Relaxed structures from a DFT study of Re at the Σ13 (431)[-111] symmetric tilt grain boundary in bcc Mo

They can include metastable forms and reference structures, such as a clean host or a free molecule. Learned potentials proposed many of the starting structures, and made any amorphous part.

A periodic cell (Mo159Re), relaxed in r2SCAN with the first 24 atoms held:
160
Lattice="10.9146 0 0 -4.5478 9.2756 0 0 0 25.2111" pbc="T T T"
Mo 1.447 1.663 0.618
Mo 4.175 1.663 0.618
Mo 6.904 1.663 0.618
Mo 9.633 1.663 0.618
Mo -2.049 4.208 0.898
Mo 0.68 4.208 0.898
Mo 3.409 4.208 0.898
Mo 6.138 4.208 0.898
Mo -2.865 6.838 1.715
Mo -0.137 6.838 1.715
Mo 2.592 6.838 1.715
Mo 5.321 6.838 1.715
Mo -0.591 2.2 23.496
Mo 2.138 2.2 23.496
Mo 4.866 2.2 23.496
Mo 7.595 2.2 23.496
Mo -4.323 8.845 24.313
Mo -1.594 8.845 24.313
Mo 1.135 8.845 24.313
Mo 3.864 8.845 24.313
Mo -0.827 6.301 24.593
Mo 1.902 6.301 24.593
Mo 4.63 6.301 24.593
Mo 7.359 6.301 24.593
Mo -3.892 9.244 2.331
Mo -1.164 9.244 2.33
Mo 1.564 9.244 2.331
Mo 4.293 9.244 2.33
Mo -0.264 2.519 2.943
Mo 2.465 2.519 2.943
Mo 5.193 2.519 2.943
Mo 7.922 2.519 2.943
Mo -1.122 4.978 3.457
Mo 1.607 4.978 3.457
Mo 4.336 4.978 3.457
Mo 7.064 4.978 3.456
Mo -2.053 7.48 4.162
Mo 0.675 7.481 4.161
Mo 3.404 7.481 4.161
Mo 6.133 7.48 4.161
Mo 1.584 0.709 4.775
Mo 4.31 0.71 4.777
Mo 7.039 0.71 4.776
Mo 9.769 0.71 4.776
Mo 0.66 3.213 5.377
Mo 3.388 3.213 5.378
Mo 6.117 3.213 5.378
Mo 8.845 3.214 5.378
Mo -0.219 5.699 5.971
Mo 2.509 5.7 5.97
Mo 5.239 5.7 5.97
Mo 7.967 5.699 5.972
Mo -3.882 8.211 6.639
Mo -1.155 8.212 6.64
Mo 1.573 8.213 6.639
Mo 4.303 8.211 6.639
Mo -0.217 1.421 7.228
Mo 2.511 1.424 7.235
Mo 5.24 1.424 7.235
Mo 7.97 1.424 7.232
Mo -1.135 3.924 7.837
Mo 1.592 3.928 7.836
Mo 4.32 3.928 7.835
Mo 7.049 3.926 7.835
Mo 0.68 6.43 8.447
Mo 3.41 6.436 8.442
Mo 6.139 6.431 8.448
Mo -2.047 6.428 8.45
Mo -2.982 8.935 9.156
Mo -0.256 8.935 9.157
Mo 2.475 8.935 9.151
Mo 5.206 8.935 9.152
Mo 0.709 2.116 9.673
Mo 3.433 2.118 9.67
Mo 6.165 2.117 9.669
Mo 8.897 2.116 9.668
Mo -0.202 4.662 10.286
Mo 2.518 4.672 10.28
Mo 5.245 4.668 10.278
Mo 7.98 4.661 10.281
Mo -1.238 7.065 10.891
Mo 1.491 7.074 10.889
Mo 4.22 7.076 10.889
Mo 6.949 7.072 10.892
Mo 2.489 0.441 11.725
Mo 5.217 0.425 11.711
Mo 7.95 0.425 11.71
Mo 10.68 0.425 11.714
Mo -0.996 2.965 11.996
Re 1.732 2.97 11.982
Mo 4.449 2.97 11.988
Mo 7.181 2.967 11.992
Mo -3.277 7.606 13.224
Mo -0.551 7.603 13.223
Mo 2.178 7.601 13.223
Mo 4.908 7.603 13.225
Mo 0.214 5.047 13.505
Mo 2.933 5.05 13.484
Mo 5.669 5.06 13.505
Mo 8.4 5.059 13.505
Mo 1.032 2.425 14.316
Mo 3.75 2.424 14.315
Mo 6.482 2.43 14.319
Mo 9.217 2.429 14.325
Mo 2.055 0.022 14.939
Mo 4.785 0.022 14.933
Mo 7.513 0.023 14.933
Mo 10.243 0.024 14.937
Mo -1.569 6.747 15.548
Mo 1.161 6.745 15.545
Mo 6.615 6.748 15.55
Mo 3.887 6.75 15.55
Mo -0.713 4.289 16.061
Mo 2.014 4.287 16.057
Mo 4.739 4.291 16.054
Mo 7.471 4.291 16.061
Mo 0.212 1.783 16.775
Mo 2.942 1.786 16.765
Mo 5.67 1.787 16.763
Mo 8.399 1.786 16.766
Mo -3.416 8.558 17.383
Mo -0.686 8.558 17.38
Mo 2.041 8.56 17.38
Mo 4.769 8.558 17.381
Mo -2.493 6.056 17.982
Mo 0.236 6.056 17.981
Mo 2.963 6.056 17.981
Mo 5.692 6.056 17.982
Mo -1.615 3.571 18.574
Mo 1.115 3.569 18.574
Mo 3.844 3.569 18.572
Mo 6.571 3.57 18.571
Mo 2.051 1.057 19.245
Mo 4.778 1.058 19.243
Mo 7.506 1.057 19.243
Mo 10.236 1.058 19.242
Mo -1.617 7.846 19.835
Mo 1.111 7.847 19.834
Mo 3.84 7.847 19.834
Mo 6.568 7.846 19.835
Mo -0.695 5.343 20.436
Mo 2.034 5.343 20.436
Mo 4.762 5.343 20.436
Mo 7.49 5.343 20.436
Mo 0.221 2.841 21.052
Mo 2.95 2.841 21.051
Mo 5.678 2.841 21.051
Mo 8.407 2.841 21.05
Mo 1.151 0.337 21.756
Mo 3.88 0.337 21.757
Mo 6.608 0.337 21.756
Mo 9.337 0.337 21.757
Mo -2.54 7.154 22.268
Mo 0.189 7.154 22.268
Mo 2.917 7.154 22.268
Mo 5.646 7.154 22.268
Mo -1.619 4.605 22.882
Mo 1.11 4.605 22.881
Mo 3.839 4.605 22.881
Mo 6.567 4.605 22.882

A periodic cell (Mo159Re), relaxed in r2SCAN with the first 24 atoms held:
160
Lattice="10.9146 0 0 -4.5478 9.2756 0 0 0 25.2111" pbc="T T T"
Mo 1.447 1.663 0.618
Mo 4.175 1.663 0.618
Mo 6.904 1.663 0.618
Mo 9.633 1.663 0.618
Mo -2.049 4.208 0.898
Mo 0.68 4.208 0.898
Mo 3.409 4.208 0.898
Mo 6.138 4.208 0.898
Mo -2.865 6.838 1.715
Mo -0.137 6.838 1.715
Mo 2.592 6.838 1.715
Mo 5.321 6.838 1.715
Mo -0.591 2.2 23.496
Mo 2.138 2.2 23.496
Mo 4.866 2.2 23.496
Mo 7.595 2.2 23.496
Mo -4.323 8.845 24.313
Mo -1.594 8.845 24.313
Mo 1.135 8.845 24.313
Mo 3.864 8.845 24.313
Mo -0.827 6.301 24.593
Mo 1.902 6.301 24.593
Mo 4.63 6.301 24.593
Mo 7.359 6.301 24.593
Mo -3.892 9.243 2.331
Mo -1.163 9.243 2.331
Mo 1.565 9.244 2.331
Mo 4.294 9.244 2.331
Mo -0.263 2.518 2.944
Mo 2.466 2.518 2.942
Mo 5.194 2.519 2.943
Mo 7.922 2.519 2.943
Mo -1.122 4.978 3.455
Mo 1.608 4.977 3.456
Mo 4.337 4.977 3.457
Mo 7.065 4.977 3.457
Mo -2.051 7.479 4.162
Mo 0.677 7.479 4.161
Mo 3.406 7.48 4.16
Mo 6.135 7.48 4.16
Mo 1.585 0.708 4.776
Mo 4.313 0.708 4.777
Mo 7.04 0.709 4.776
Mo 9.769 0.708 4.776
Mo 0.66 3.21 5.372
Mo 3.389 3.212 5.379
Mo 6.117 3.212 5.379
Mo 8.847 3.212 5.377
Mo -0.217 5.696 5.973
Mo 2.511 5.699 5.969
Mo 5.239 5.699 5.97
Mo 7.968 5.698 5.971
Mo -3.879 8.21 6.639
Mo -1.15 8.207 6.641
Mo 1.577 8.209 6.639
Mo 4.307 8.214 6.637
Mo -0.211 1.424 7.233
Mo 2.517 1.42 7.233
Mo 5.244 1.42 7.235
Mo 7.973 1.422 7.233
Mo -1.134 3.924 7.835
Mo 1.597 3.926 7.838
Mo 4.321 3.925 7.834
Mo 7.05 3.924 7.835
Mo 0.684 6.426 8.446
Mo 3.414 6.435 8.439
Mo 6.137 6.431 8.447
Mo -2.047 6.426 8.45
Mo -2.98 8.932 9.154
Mo -0.247 8.923 9.159
Mo 2.478 8.927 9.159
Mo 5.207 8.932 9.155
Mo 0.713 2.116 9.667
Mo 3.441 2.11 9.667
Mo 6.166 2.113 9.667
Mo 8.897 2.116 9.668
Re 2.527 4.662 10.243
Mo -0.206 4.662 10.278
Mo 5.246 4.664 10.271
Mo 7.977 4.664 10.28
Mo 1.497 7.038 10.897
Mo -1.236 7.069 10.892
Mo 4.209 7.052 10.893
Mo 6.943 7.068 10.892
Mo 2.49 0.432 11.716
Mo 5.217 0.432 11.717
Mo 7.945 0.422 11.708
Mo 10.679 0.425 11.711
Mo -1.001 2.971 11.993
Mo 1.724 2.99 11.982
Mo 4.44 2.981 11.982
Mo 7.176 2.971 11.989
Mo -3.281 7.606 13.224
Mo -0.554 7.605 13.225
Mo 2.171 7.61 13.223
Mo 4.903 7.608 13.221
Mo 0.201 5.055 13.527
Mo 2.935 5.065 13.491
Mo 5.668 5.065 13.502
Mo 8.392 5.06 13.506
Mo 1.028 2.43 14.321
Mo 3.754 2.429 14.315
Mo 6.481 2.43 14.317
Mo 9.211 2.429 14.322
Mo 2.054 0.025 14.935
Mo 4.781 0.025 14.934
Mo 7.511 0.026 14.937
Mo 10.24 0.025 14.936
Mo 3.883 6.75 15.545
Mo 1.156 6.75 15.549
Mo 6.612 6.752 15.548
Mo -1.575 6.754 15.552
Mo -0.717 4.293 16.062
Mo 2.014 4.293 16.061
Mo 4.739 4.293 16.057
Mo 7.469 4.293 16.06
Mo 0.213 1.789 16.765
Mo 2.942 1.789 16.765
Mo 5.671 1.789 16.765
Mo 8.399 1.789 16.765
Mo -3.418 8.562 17.382
Mo -0.689 8.562 17.381
Mo 2.04 8.562 17.38
Mo 4.768 8.562 17.381
Mo -2.496 6.058 17.983
Mo 0.233 6.058 17.983
Mo 2.962 6.058 17.982
Mo 5.689 6.058 17.981
Mo -1.615 3.572 18.574
Mo 1.114 3.572 18.573
Mo 3.843 3.571 18.573
Mo 6.571 3.572 18.572
Mo 2.049 1.059 19.243
Mo 4.777 1.059 19.243
Mo 7.506 1.059 19.244
Mo 10.234 1.059 19.243
Mo -1.619 7.848 19.835
Mo 1.11 7.848 19.835
Mo 3.839 7.848 19.835
Mo 6.568 7.848 19.835
Mo -0.696 5.345 20.436
Mo 2.032 5.344 20.436
Mo 4.761 5.344 20.436
Mo 7.489 5.345 20.436
Mo 0.22 2.842 21.052
Mo 2.949 2.842 21.051
Mo 5.678 2.842 21.051
Mo 8.406 2.842 21.051
Mo 1.151 0.338 21.756
Mo 3.879 0.338 21.756
Mo 6.608 0.338 21.756
Mo 9.337 0.338 21.756
Mo -2.54 7.155 22.268
Mo 0.188 7.155 22.268
Mo 2.917 7.155 22.268
Mo 5.646 7.155 22.268
Mo -1.619 4.606 22.882
Mo 1.109 4.606 22.881
Mo 3.838 4.606 22.881
Mo 6.567 4.606 22.881

A periodic cell (Mo159Re), relaxed in r2SCAN with the first 24 atoms held:
160
Lattice="10.9146 0 0 -4.5478 9.2756 0 0 0 25.2111" pbc="T T T"
Mo 1.447 1.663 0.618
Mo 4.175 1.663 0.618
Mo 6.904 1.663 0.618
Mo 9.633 1.663 0.618
Mo -2.049 4.208 0.898
Mo 0.68 4.208 0.898
Mo 3.409 4.208 0.898
Mo 6.138 4.208 0.898
Mo -2.865 6.838 1.715
Mo -0.137 6.838 1.715
Mo 2.592 6.838 1.715
Mo 5.321 6.838 1.715
Mo -0.591 2.2 23.496
Mo 2.138 2.2 23.496
Mo 4.866 2.2 23.496
Mo 7.595 2.2 23.496
Mo -4.323 8.845 24.313
Mo -1.594 8.845 24.313
Mo 1.135 8.845 24.313
Mo 3.864 8.845 24.313
Mo -0.827 6.301 24.593
Mo 1.902 6.301 24.593
Mo 4.63 6.301 24.593
Mo 7.359 6.301 24.593
Mo -3.894 9.243 2.33
Mo -1.166 9.244 2.331
Mo 1.563 9.244 2.33
Mo 4.292 9.244 2.33
Mo -0.267 2.518 2.943
Mo 2.462 2.518 2.943
Mo 5.191 2.519 2.943
Mo 7.919 2.518 2.943
Mo -1.125 4.977 3.456
Mo 1.604 4.976 3.456
Mo 4.333 4.977 3.456
Mo 7.061 4.976 3.457
Mo -2.056 7.48 4.161
Mo 0.672 7.48 4.159
Mo 3.401 7.48 4.161
Mo 6.129 7.48 4.162
Mo 1.579 0.709 4.775
Mo 4.308 0.709 4.776
Mo 7.036 0.709 4.775
Mo 9.765 0.709 4.775
Mo 0.656 3.211 5.378
Mo 3.384 3.212 5.38
Mo 6.111 3.214 5.378
Mo 8.841 3.211 5.378
Mo -0.226 5.697 5.968
Mo 2.504 5.698 5.969
Mo 5.231 5.699 5.973
Mo 7.96 5.698 5.97
Mo -3.89 8.211 6.639
Mo -1.161 8.212 6.637
Mo 1.568 8.212 6.638
Mo 4.295 8.212 6.643
Mo -0.22 1.424 7.232
Mo 2.51 1.421 7.233
Mo 5.24 1.42 7.235
Mo 7.967 1.427 7.229
Mo -1.142 3.927 7.836
Mo 1.585 3.927 7.839
Mo 4.311 3.927 7.84
Mo 7.042 3.926 7.836
Mo -2.058 6.429 8.445
Mo 0.666 6.427 8.43
Mo 3.399 6.43 8.444
Mo 6.127 6.43 8.45
Mo -2.988 8.932 9.151
Mo -0.259 8.93 9.153
Mo 2.462 8.926 9.165
Mo 5.195 8.933 9.153
Mo 0.704 2.119 9.667
Mo 3.433 2.111 9.669
Mo 6.16 2.114 9.667
Mo 8.888 2.116 9.666
Mo -0.21 4.681 10.287
Mo 2.501 4.687 10.293
Mo 5.234 4.67 10.28
Mo 7.972 4.668 10.28
Mo -1.24 7.078 10.883
Re 1.485 7.086 10.856
Mo 4.211 7.076 10.892
Mo 6.943 7.074 10.893
Mo 2.487 0.423 11.707
Mo 5.215 0.424 11.717
Mo 7.946 0.429 11.717
Mo 10.671 0.42 11.706
Mo -1.006 2.968 11.991
Mo 1.722 2.969 11.991
Mo 4.447 2.97 11.99
Mo 7.178 2.97 11.99
Mo -3.267 7.606 13.221
Mo -0.533 7.599 13.213
Mo 2.183 7.582 13.208
Mo 4.908 7.604 13.224
Mo 0.214 5.046 13.52
Mo 2.951 5.051 13.521
Mo 5.679 5.063 13.505
Mo 8.403 5.061 13.505
Mo 1.035 2.425 14.323
Mo 3.764 2.427 14.321
Mo 6.491 2.427 14.32
Mo 9.217 2.426 14.32
Mo 2.069 0.02 14.934
Mo 4.796 0.017 14.929
Mo 7.519 0.019 14.931
Mo 10.25 0.022 14.935
Mo 1.165 6.749 15.548
Mo 3.892 6.75 15.55
Mo 6.621 6.75 15.548
Mo -1.565 6.751 15.547
Mo -0.709 4.291 16.06
Mo 2.021 4.29 16.064
Mo 4.75 4.291 16.063
Mo 7.478 4.291 16.06
Mo 0.222 1.787 16.765
Mo 2.952 1.786 16.765
Mo 5.679 1.786 16.765
Mo 8.407 1.786 16.764
Mo -3.41 8.56 17.38
Mo -0.681 8.559 17.38
Mo 2.047 8.56 17.379
Mo 4.776 8.56 17.381
Mo -2.489 6.057 17.982
Mo 0.24 6.057 17.982
Mo 2.969 6.057 17.983
Mo 5.698 6.057 17.982
Mo -1.609 3.57 18.573
Mo 1.12 3.57 18.573
Mo 3.849 3.57 18.574
Mo 6.578 3.57 18.573
Mo 2.054 1.058 19.243
Mo 4.783 1.058 19.243
Mo 7.511 1.058 19.243
Mo 10.24 1.058 19.243
Mo -1.613 7.847 19.834
Mo 1.115 7.847 19.834
Mo 3.844 7.847 19.834
Mo 6.573 7.847 19.835
Mo -0.692 5.344 20.436
Mo 2.037 5.344 20.436
Mo 4.766 5.344 20.436
Mo 7.494 5.344 20.436
Mo 0.224 2.841 21.052
Mo 2.953 2.841 21.052
Mo 5.681 2.841 21.051
Mo 8.41 2.841 21.051
Mo 1.154 0.337 21.756
Mo 3.882 0.337 21.756
Mo 6.611 0.338 21.756
Mo 9.34 0.338 21.756
Mo -2.538 7.155 22.268
Mo 0.191 7.155 22.268
Mo 2.919 7.155 22.268
Mo 5.648 7.155 22.268
Mo -1.617 4.605 22.882
Mo 1.112 4.605 22.882
Mo 3.84 4.606 22.881
Mo 6.569 4.605 22.882

A periodic cell (Mo159Re), relaxed in r2SCAN with the first 24 atoms held:
160
Lattice="10.9146 0 0 -4.5478 9.2756 0 0 0 25.2111" pbc="T T T"
Mo 1.447 1.663 0.618
Mo 4.175 1.663 0.618
Mo 6.904 1.663 0.618
Mo 9.633 1.663 0.618
Mo -2.049 4.208 0.898
Mo 0.68 4.208 0.898
Mo 3.409 4.208 0.898
Mo 6.138 4.208 0.898
Mo -2.865 6.838 1.715
Mo -0.137 6.838 1.715
Mo 2.592 6.838 1.715
Mo 5.321 6.838 1.715
Mo -0.591 2.2 23.496
Mo 2.138 2.2 23.496
Mo 4.866 2.2 23.496
Mo 7.595 2.2 23.496
Mo -4.323 8.845 24.313
Mo -1.594 8.845 24.313
Mo 1.135 8.845 24.313
Mo 3.864 8.845 24.313
Mo -0.827 6.301 24.593
Mo 1.902 6.301 24.593
Mo 4.63 6.301 24.593
Mo 7.359 6.301 24.593
Mo -3.892 9.243 2.329
Mo -1.165 9.243 2.33
Mo 1.563 9.244 2.332
Mo 4.293 9.243 2.331
Mo -0.265 2.518 2.942
Mo 2.463 2.518 2.943
Mo 5.191 2.518 2.943
Mo 7.92 2.518 2.942
Mo -1.123 4.976 3.457
Mo 1.606 4.976 3.456
Mo 4.335 4.976 3.456
Mo 7.063 4.976 3.457
Mo -2.054 7.478 4.162
Mo 0.673 7.48 4.162
Mo 3.403 7.478 4.161
Mo 6.133 7.478 4.161
Mo 1.579 0.708 4.776
Mo 4.306 0.709 4.779
Mo 7.037 0.708 4.776
Mo 9.765 0.706 4.771
Mo 0.657 3.21 5.378
Mo 3.385 3.211 5.379
Mo 6.115 3.21 5.378
Mo 8.844 3.209 5.378
Mo -0.221 5.696 5.971
Mo 2.507 5.7 5.968
Mo 5.236 5.697 5.97
Mo 7.966 5.694 5.973
Mo -3.886 8.209 6.639
Mo -1.16 8.209 6.641
Mo 1.572 8.209 6.638
Mo 4.301 8.209 6.638
Mo -0.219 1.419 7.23
Mo 2.504 1.422 7.237
Mo 5.237 1.42 7.233
Mo 7.969 1.419 7.231
Mo -1.136 3.918 7.839
Mo 1.586 3.92 7.836
Mo 4.315 3.922 7.833
Mo 7.045 3.92 7.835
Mo -2.052 6.42 8.447
Mo 0.675 6.426 8.446
Mo 3.404 6.429 8.447
Mo 6.134 6.427 8.448
Mo -0.259 8.93 9.149
Mo -2.988 8.937 9.156
Mo 2.474 8.93 9.151
Mo 5.206 8.936 9.154
Re 0.702 2.111 9.662
Mo 3.43 2.113 9.665
Mo 6.161 2.112 9.664
Mo 8.894 2.112 9.665
Mo -0.212 4.663 10.276
Mo 2.509 4.658 10.274
Mo 5.239 4.66 10.279
Mo 7.973 4.661 10.279
Mo -1.246 7.071 10.892
Mo 1.483 7.066 10.892
Mo 4.211 7.065 10.892
Mo 6.942 7.066 10.891
Mo 2.479 0.416 11.69
Mo 5.212 0.418 11.7
Mo 7.944 0.419 11.704
Mo 10.671 0.419 11.704
Mo -0.999 2.959 11.981
Mo 1.722 2.961 11.986
Mo 4.447 2.963 11.99
Mo 7.181 2.964 11.989
Mo -3.277 7.612 13.221
Mo -0.547 7.613 13.223
Mo 2.181 7.611 13.223
Mo 4.909 7.607 13.224
Mo 0.219 5.063 13.497
Mo 2.945 5.063 13.498
Mo 5.675 5.064 13.499
Mo 8.406 5.063 13.498
Mo 1.033 2.436 14.321
Mo 3.76 2.436 14.323
Mo 6.491 2.434 14.322
Mo 9.219 2.434 14.319
Mo 2.062 0.028 14.935
Mo 4.791 0.028 14.936
Mo 7.52 0.028 14.936
Mo 10.248 0.028 14.934
Mo -1.566 6.753 15.546
Mo 1.163 6.753 15.546
Mo 3.892 6.753 15.547
Mo 6.621 6.753 15.546
Mo -0.71 4.296 16.059
Mo 2.018 4.296 16.06
Mo 4.747 4.296 16.06
Mo 7.476 4.295 16.059
Mo 0.22 1.791 16.766
Mo 2.949 1.792 16.766
Mo 5.678 1.792 16.766
Mo 8.407 1.791 16.766
Mo -3.411 8.564 17.379
Mo -0.683 8.563 17.38
Mo 2.046 8.563 17.381
Mo 4.775 8.563 17.38
Mo -2.49 6.06 17.981
Mo 0.239 6.06 17.981
Mo 2.967 6.06 17.981
Mo 5.697 6.061 17.981
Mo -1.61 3.574 18.573
Mo 1.119 3.573 18.573
Mo 3.848 3.573 18.573
Mo 6.577 3.574 18.572
Mo 2.054 1.061 19.243
Mo 4.782 1.061 19.244
Mo 7.511 1.061 19.243
Mo 10.239 1.061 19.243
Mo -1.614 7.849 19.834
Mo 1.114 7.849 19.834
Mo 3.843 7.849 19.834
Mo 6.572 7.849 19.834
Mo -0.693 5.346 20.436
Mo 2.036 5.346 20.436
Mo 4.765 5.346 20.436
Mo 7.493 5.346 20.436
Mo 0.223 2.843 21.051
Mo 2.952 2.843 21.051
Mo 5.681 2.843 21.051
Mo 8.409 2.843 21.051
Mo 1.153 0.339 21.756
Mo 3.882 0.339 21.756
Mo 6.61 0.339 21.756
Mo 9.339 0.339 21.756
Mo -2.538 7.156 22.268
Mo 0.19 7.156 22.268
Mo 2.919 7.156 22.268
Mo 5.648 7.156 22.268
Mo -1.618 4.606 22.881
Mo 1.111 4.606 22.881
Mo 3.839 4.606 22.881
Mo 6.568 4.606 22.881

A periodic cell (Mo159Re), relaxed in r2SCAN with the first 24 atoms held:
160
Lattice="10.9146 0 0 -4.5478 9.2756 0 0 0 25.2111" pbc="T T T"
Mo 1.447 1.663 0.618
Mo 4.175 1.663 0.618
Mo 6.904 1.663 0.618
Mo 9.633 1.663 0.618
Mo -2.049 4.208 0.898
Mo 0.68 4.208 0.898
Mo 3.409 4.208 0.898
Mo 6.138 4.208 0.898
Mo -2.865 6.838 1.715
Mo -0.137 6.838 1.715
Mo 2.592 6.838 1.715
Mo 5.321 6.838 1.715
Mo -0.591 2.2 23.496
Mo 2.138 2.2 23.496
Mo 4.866 2.2 23.496
Mo 7.595 2.2 23.496
Mo -4.323 8.845 24.313
Mo -1.594 8.845 24.313
Mo 1.135 8.845 24.313
Mo 3.864 8.845 24.313
Mo -0.827 6.301 24.593
Mo 1.902 6.301 24.593
Mo 4.63 6.301 24.593
Mo 7.359 6.301 24.593
Mo -3.894 9.243 2.331
Mo -1.165 9.243 2.33
Mo 1.564 9.243 2.33
Mo 4.292 9.243 2.33
Mo -0.266 2.517 2.943
Mo 2.463 2.517 2.943
Mo 5.192 2.517 2.943
Mo 7.92 2.517 2.942
Mo -1.124 4.975 3.456
Mo 1.606 4.975 3.457
Mo 4.334 4.975 3.456
Mo 7.062 4.976 3.456
Mo -2.055 7.478 4.161
Mo 0.673 7.476 4.157
Mo 3.401 7.478 4.162
Mo 6.128 7.479 4.164
Mo 1.58 0.706 4.775
Mo 4.31 0.704 4.776
Mo 7.037 0.706 4.776
Mo 9.765 0.708 4.776
Mo 0.658 3.21 5.377
Mo 3.388 3.207 5.379
Mo 6.115 3.209 5.377
Mo 8.844 3.213 5.375
Mo -0.222 5.698 5.971
Mo 2.506 5.695 5.971
Mo 5.233 5.696 5.972
Mo 7.962 5.697 5.97
Mo -3.889 8.207 6.639
Mo -1.157 8.206 6.638
Mo 1.572 8.207 6.643
Mo 4.292 8.209 6.646
Mo -0.22 1.419 7.23
Mo 2.511 1.416 7.231
Mo 5.244 1.412 7.235
Mo 7.966 1.418 7.231
Mo -1.142 3.923 7.833
Mo 1.587 3.921 7.833
Mo 4.317 3.916 7.834
Mo 7.043 3.921 7.834
Mo -2.055 6.426 8.448
Mo 0.677 6.429 8.447
Mo 3.401 6.423 8.447
Mo 6.129 6.424 8.447
Mo -2.987 8.926 9.148
Mo -0.255 8.927 9.15
Mo 5.195 8.924 9.147
Re 2.471 8.925 9.158
Mo 0.701 2.109 9.663
Mo 3.432 2.11 9.663
Mo 6.16 2.105 9.661
Mo 8.883 2.103 9.661
Mo -0.219 4.659 10.279
Mo 2.511 4.662 10.281
Mo 5.237 4.666 10.282
Mo 7.966 4.657 10.279
Mo -1.244 7.064 10.891
Mo 1.485 7.072 10.887
Mo 4.211 7.074 10.886
Mo 6.942 7.067 10.892
Mo 2.486 0.417 11.699
Mo 5.212 0.411 11.689
Mo 7.943 0.409 11.685
Mo 10.668 0.414 11.697
Mo -1.011 2.957 11.989
Mo 1.719 2.961 11.989
Mo 4.45 2.961 11.988
Mo 7.177 2.956 11.988
Mo -3.274 7.613 13.222
Mo -0.544 7.612 13.22
Mo 2.183 7.613 13.218
Mo 4.91 7.613 13.221
Mo 0.219 5.066 13.497
Mo 2.947 5.068 13.495
Mo 5.678 5.068 13.494
Mo 8.406 5.067 13.495
Mo 1.033 2.437 14.324
Mo 3.762 2.436 14.323
Mo 6.491 2.438 14.325
Mo 9.219 2.438 14.326
Mo 2.064 0.03 14.936
Mo 4.793 0.03 14.934
Mo 7.521 0.03 14.936
Mo 10.249 0.03 14.937
Mo -1.565 6.755 15.546
Mo 1.164 6.755 15.546
Mo 3.892 6.756 15.545
Mo 6.621 6.755 15.546
Mo -0.71 4.298 16.06
Mo 2.019 4.298 16.059
Mo 4.747 4.299 16.059
Mo 7.476 4.299 16.059
Mo 0.222 1.793 16.767
Mo 2.95 1.793 16.766
Mo 5.678 1.793 16.766
Mo 8.407 1.793 16.767
Mo -3.41 8.565 17.38
Mo -0.681 8.565 17.379
Mo 2.047 8.565 17.38
Mo 4.776 8.565 17.38
Mo -2.489 6.063 17.981
Mo 0.24 6.062 17.981
Mo 2.968 6.062 17.981
Mo 5.697 6.062 17.981
Mo -1.609 3.575 18.573
Mo 1.12 3.575 18.573
Mo 3.848 3.575 18.572
Mo 6.577 3.575 18.572
Mo 2.054 1.062 19.243
Mo 4.782 1.062 19.243
Mo 7.511 1.062 19.243
Mo 10.24 1.062 19.243
Mo -1.614 7.85 19.834
Mo 1.115 7.85 19.834
Mo 3.843 7.85 19.834
Mo 6.572 7.85 19.834
Mo -0.692 5.347 20.436
Mo 2.036 5.347 20.435
Mo 4.765 5.347 20.436
Mo 7.494 5.347 20.436
Mo 0.223 2.844 21.051
Mo 2.952 2.844 21.051
Mo 5.681 2.844 21.051
Mo 8.409 2.844 21.051
Mo 1.154 0.339 21.756
Mo 3.882 0.339 21.756
Mo 6.611 0.339 21.756
Mo 9.339 0.339 21.756
Mo -2.538 7.157 22.268
Mo 0.191 7.156 22.268
Mo 2.919 7.156 22.268
Mo 5.648 7.157 22.268
Mo -1.618 4.607 22.881
Mo 1.111 4.606 22.881
Mo 3.84 4.607 22.881
Mo 6.568 4.607 22.881
